Relaxed surfaces of Li3GdBr6 (C2)

Miller indices refer to the conventional cell with roughly a = 7.0 Å, b = 12.1 Å, c = 7.0 Å, beta = 109.9°. A slab's termination, or an adsorbate's site, needn't be the most stable one. Unless it was free, the lattice is the bulk crystal's, which may come from another functional.

A (100) slab (18 Br, 3 Gd and 9 Li atoms, net moment 21 μB), relaxed in r2SCAN+rVV10 with the first 16 atoms held:
30
Lattice="6.7748 0 0 0 11.879 0 0 0 25.114" pbc="T T F"
Br 2.274 3.795 10.904
Br 5.745 5.923 10.912
Br 2.321 7.786 10.909
Br 5.625 1.847 10.99
Br 5.672 9.735 10.996
Br 2.202 11.862 10.987
Li 3.387 1.918 12.557
Gd 0 3.885 12.557
Li 0 7.813 12.557
Li 0 11.841 12.557
Br 1.149 1.847 14.124
Br 1.103 9.735 14.118
Br 4.573 11.862 14.127
Br 4.5 3.795 14.21
Br 1.03 5.923 14.202
Br 4.454 7.786 14.205
Br 3.445 9.617 7.694
Br 0.214 0.177 7.767
Br 6.726 7.679 7.847
Gd 1.162 9.875 9.157
Li 4.566 8.168 9.363
Li 1.027 1.642 9.576
Li 1.045 6.194 9.558
Li 5.748 1.642 15.538
Li 5.73 6.194 15.556
Li 2.209 8.168 15.751
Gd 5.613 9.875 15.957
Br 6.561 0.177 17.347
Br 0.048 7.679 17.267
Br 3.329 9.617 17.42
